Relaxed crystal structures

CoTeO3 (Pnma), relaxed in HSE06:
{"group": "Pnma", "cell": {"a": 6.019, "b": 7.523, "c": 5.339}, "sites": [["Co", "4a", 0, 0, 0], ["Te", "4c", 0.0089, 0.25, 0.4869], ["O", "4c", 0.4486, 0.25, 0.6644], ["O", "8d", 0.1831, 0.5656, 0.6326]]}

CoRh2O4 (Fd-3m), relaxed in HSE06:
{"group": "Fd-3m", "origin": 2, "cell": {"a": 8.495}, "sites": [["Co", "8a", 0.125, 0.125, 0.125], ["Rh", "16d", 0.5, 0.5, 0.5], ["O", "32e", 0.2607, 0.2607, 0.2607]]}
